Relaxed structures from a DFT study of the coincidence interface of Al3Sc(111) with Ti(0001)

They can include metastable forms and reference structures, such as a clean host or a free molecule. Learned potentials proposed many of the starting structures, and made any amorphous part.

A slab (Al54Sc18Ti48, net moment 13.1 μB), relaxed in r2SCAN with the first 24 atoms held:
120
Lattice="8.6688 5.0049 0 -8.6688 5.0049 0 0 0 34.4416" pbc="T T F"
Ti -2.883 1.686 13.614
Ti -0.016 1.686 13.614
Ti 2.897 1.686 13.614
Ti -1.449 4.169 13.614
Ti 4.33 4.169 13.614
Ti -2.906 6.691 13.614
Ti 0.007 6.691 13.614
Ti 2.873 6.691 13.614
Ti 1.44 9.174 13.614
Ti -4.339 4.182 13.815
Ti 1.44 4.182 13.815
Ti 7.219 4.182 13.815
Al -1.449 0.899 16.003
Al -2.848 3.321 16.003
Al -0.051 3.321 16.003
Al 2.931 3.321 16.003
Al 5.728 3.321 16.003
Al -4.339 5.904 16.003
Al 1.44 5.904 16.003
Al 0.042 8.326 16.003
Al 2.839 8.326 16.003
Sc 1.44 0.845 16.118
Sc -1.449 5.85 16.118
Sc 4.33 5.85 16.118
Ti -0.009 0.009 6.708
Ti -4.339 2.519 6.708
Ti -1.449 2.514 6.68
Ti 1.44 2.519 6.708
Ti 4.33 2.514 6.68
Ti -5.779 5.014 6.708
Ti -2.899 5.014 6.708
Ti 0 5.014 6.708
Ti 2.881 5.014 6.708
Ti 5.779 5.014 6.708
Ti -1.449 7.524 6.708
Ti 1.44 7.519 6.68
Ti -2.892 1.681 8.907
Ti -0.006 1.681 8.907
Ti 2.887 1.681 8.907
Ti -7.229 4.18 8.907
Ti -1.449 4.18 8.907
Ti 4.33 4.18 8.907
Ti -2.896 6.686 8.907
Ti -0.003 6.686 8.907
Ti 2.883 6.686 8.907
Ti -4.339 4.182 8.953
Ti 1.44 4.182 8.953
Ti 7.219 4.182 8.953
Ti -1.449 2.514 11.311
Ti 4.33 2.514 11.311
Ti 1.44 7.519 11.311
Ti -4.339 2.55 11.397
Ti 1.44 2.55 11.397
Ti -5.753 4.998 11.397
Ti -2.925 4.998 11.397
Ti 0.027 4.998 11.397
Ti 2.854 4.998 11.397
Ti 5.806 4.998 11.397
Ti 8.633 4.998 11.397
Ti -1.449 7.555 11.397
Al -2.876 1.69 18.402
Al -0.023 1.69 18.402
Al 2.903 1.69 18.402
Sc -4.339 4.182 18.429
Al -1.449 4.161 18.402
Sc 1.44 4.182 18.429
Al 4.33 4.161 18.402
Sc 7.219 4.182 18.429
Al -2.912 6.695 18.402
Al 0.013 6.695 18.402
Al 2.867 6.695 18.402
Al 1.44 9.166 18.402
Al -0.008 0.01 20.799
Al -4.339 2.517 20.799
Sc -1.449 2.514 20.767
Al 1.44 2.517 20.799
Sc 4.33 2.514 20.767
Al -5.781 5.014 20.799
Al -2.897 5.014 20.799
Al -0.001 5.014 20.799
Al 2.882 5.014 20.799
Al 5.778 5.014 20.799
Al -1.449 7.522 20.799
Sc 1.44 7.519 20.767
Al -1.449 0.845 23.159
Sc 1.44 0.845 23.163
Al -5.784 3.348 23.159
Al -2.894 3.348 23.159
Al -0.004 3.348 23.159
Al 2.885 3.348 23.159
Al 5.775 3.348 23.159
Al -4.339 5.85 23.159
Sc -1.449 5.85 23.163
Al 1.44 5.85 23.159
Sc 4.33 5.85 23.163
Al -0.005 8.353 23.159
Sc -4.339 4.182 25.5
Sc 1.44 4.182 25.5
Sc 7.219 4.182 25.5
Al 0.022 1.664 25.559
Al 2.859 1.664 25.559
Al -7.229 4.213 25.559
Al -1.449 4.213 25.559
Al 4.33 4.213 25.559
Al -2.868 6.669 25.559
Al -0.031 6.669 25.559
Al 2.911 6.669 25.559
Al 5.748 6.669 25.559
Sc -1.449 2.514 27.843
Sc 4.33 2.514 27.843
Sc 1.44 7.519 27.843
Al 0.022 0.027 28.02
Al 1.44 2.483 28.02
Al -5.811 5.032 28.02
Al -2.867 5.032 28.02
Al -0.032 5.032 28.02
Al 2.912 5.032 28.02
Al 5.748 5.032 28.02
Al -1.449 7.488 28.02
Al 4.33 7.488 28.02

A slab (Al54Sc18Ti48), relaxed in r2SCAN with the first 24 atoms held:
120
Lattice="8.6688 5.0049 0 -8.6688 5.0049 0 0 0 34.3489" pbc="T T F"
Ti -2.88 1.682 15.92
Ti -0.014 1.682 15.92
Ti 2.899 1.682 15.92
Ti -1.447 4.164 15.92
Ti 4.332 4.164 15.92
Ti -2.903 6.687 15.92
Ti 0.01 6.687 15.92
Ti 2.876 6.687 15.92
Ti 1.443 9.169 15.92
Ti -4.336 4.178 16.121
Ti 1.443 4.178 16.121
Ti 7.222 4.178 16.121
Al -1.447 0.895 18.31
Al -2.845 3.317 18.31
Al -0.048 3.317 18.31
Al 2.934 3.317 18.31
Al 5.731 3.317 18.31
Al -4.336 5.9 18.31
Al 1.443 5.9 18.31
Al 0.044 8.322 18.31
Al 2.841 8.322 18.31
Sc 1.443 0.841 18.424
Sc -1.447 5.846 18.424
Sc 4.332 5.846 18.424
Sc 1.443 0.841 6.377
Sc -1.447 5.846 6.377
Sc 4.332 5.846 6.377
Al -5.713 3.383 6.66
Al -2.96 3.383 6.66
Al 0.066 3.383 6.66
Al 2.819 3.383 6.66
Al 5.846 3.383 6.66
Al -4.336 5.767 6.66
Al 1.443 5.767 6.66
Al 7.222 5.767 6.66
Al -0.071 8.388 6.66
Ti -1.447 2.509 8.917
Ti 4.332 2.509 8.917
Ti 1.443 7.514 8.917
Ti 0.017 0.018 8.995
Ti 1.443 2.487 8.995
Ti -5.8 5.023 8.995
Ti -2.873 5.023 8.995
Ti -0.021 5.023 8.995
Ti 2.907 5.023 8.995
Ti 5.758 5.023 8.995
Ti -1.447 7.492 8.995
Ti 4.332 7.492 8.995
Ti -2.882 1.681 11.234
Ti -0.012 1.681 11.234
Ti 2.898 1.681 11.234
Ti -1.447 4.166 11.234
Ti 4.332 4.166 11.234
Ti -2.902 6.686 11.234
Ti 0.008 6.686 11.234
Ti 2.878 6.686 11.234
Ti 1.443 9.171 11.234
Ti -4.336 4.178 11.274
Ti 1.443 4.178 11.274
Ti 7.222 4.178 11.274
Ti -1.447 2.509 13.616
Ti 4.332 2.509 13.616
Ti 1.443 7.514 13.616
Ti -4.336 2.543 13.701
Ti 1.443 2.543 13.701
Ti -5.752 4.995 13.701
Ti -2.921 4.995 13.701
Ti 0.027 4.995 13.701
Ti 2.858 4.995 13.701
Ti 5.806 4.995 13.701
Ti 8.638 4.995 13.701
Ti -1.447 7.548 13.701
Al -2.875 1.685 20.709
Al -0.018 1.685 20.709
Al 2.904 1.685 20.709
Sc -4.336 4.178 20.727
Al -1.447 4.159 20.709
Sc 1.443 4.178 20.727
Al 4.332 4.159 20.709
Sc 7.222 4.178 20.727
Al -2.908 6.69 20.709
Al 0.014 6.69 20.709
Al 2.871 6.69 20.709
Al 1.443 9.164 20.709
Al -0.007 0.004 23.1
Al -4.336 2.515 23.1
Sc -1.447 2.509 23.081
Al 1.443 2.515 23.1
Sc 4.332 2.509 23.081
Al -5.777 5.009 23.1
Al -2.896 5.009 23.1
Al 0.003 5.009 23.1
Al 2.883 5.009 23.1
Al 5.782 5.009 23.1
Al -1.447 7.52 23.1
Sc 1.443 7.514 23.081
Sc 1.443 0.841 25.425
Sc -1.447 5.846 25.425
Sc 4.332 5.846 25.425
Al -1.447 0.866 25.497
Al -2.87 3.331 25.497
Al -0.024 3.331 25.497
Al 2.909 3.331 25.497
Al 5.755 3.331 25.497
Al -4.336 5.871 25.497
Al 1.443 5.871 25.497
Al 0.02 8.336 25.497
Al 2.866 8.336 25.497
Sc -4.336 4.178 27.792
Sc 1.443 4.178 27.792
Sc 7.222 4.178 27.792
Al -2.87 1.688 27.94
Al -0.024 1.688 27.94
Al 2.91 1.688 27.94
Al -1.447 4.152 27.94
Al 4.332 4.152 27.94
Al -2.914 6.693 27.94
Al 0.02 6.693 27.94
Al 2.866 6.693 27.94
Al 1.443 9.157 27.94
